Computed properties of AgAuS2 (P21/c)

The starting structure is a guess, made by putting other elements into another crystal's structure, and relaxing or resizing it with learned potentials.

How was it computed?
HSE06: hybrid DFT (our DFT code), gave the structure
r2SCAN: meta-GGA DFT (our DFT code), relaxed for itself
PBEsol: plane-wave DFT (our DFT code), relaxed for itself

Computing times, on virtual CPUs of a shared AMD EPYC server
Method | k-points | One run
HSE06 (our DFT code) | 5×3×5 | 89 s on 6 CPUs
HSE06 (VASP) | 3×2×3 | not given
PBEsol (our DFT code) | 5×3×5 | 65 s on 1 CPU
r2SCAN (our DFT code) | 5×3×5 | 2 min on 1 CPU
mBJ (VASP) | 5×3×5 | not given
PBE0 (VASP) | 3×2×3 | not given
G0W0@r2SCAN (VASP) | 2×1×2 | not given
evGW@r2SCAN (VASP) | 2×1×2 | not given
One run is the wall time to compute the 16-atom cell from scratch, at fixed geometry with those k-points, plus any analysis of its bands, orbitals and charges, which differs between methods. Semilocal runs correct the energies, forces and stresses of HSE06 (VASP) for a coarse k-mesh, and a single run's time leaves them out.

The formation energy's elemental references include the S8 molecule.

Where are the atoms?
The crystal is monoclinic (P21/c). Its primitive cell in POSCAR format:
AgAuS2
1.0
6.2955 0 -0.0056
0 8.9224 0
-2.1623 0 6.0969
S Ag Au
8 4 4
Direct
0.0726 0.2003 0.7002
0.9274 0.7997 0.2998
0.9274 0.7003 0.7998
0.0726 0.2997 0.2002
0.499 0.5394 0.2349
0.501 0.4606 0.7651
0.501 0.0394 0.2651
0.499 0.9606 0.7349
0.2129 0.6166 0.5006
0.7871 0.3834 0.4994
0.7871 0.1166 0.9994
0.2129 0.8834 0.0006
0.2875 0.1342 0.4736
0.7125 0.8658 0.5264
0.7125 0.6342 0.0264
0.2875 0.3658 0.9736

Au has 4 S at 2.35 to 2.38 Å.

What does the calculation predict?
Property | Method and value
Formation energy (eV/atom) | HSE06 gives −0.081, r2SCAN gives −0.144, PBEsol gives −0.086
Bulk modulus (GPa) | PBEsol gives 43
Shear modulus (GPa) | PBEsol gives 14

The machine-learned potential MACE-MPA-0 has no result, as it relaxes the crystal to another structure.

What is known of its stability?
At 0 K, PBEsol finds no imaginary vibration at the zone centre.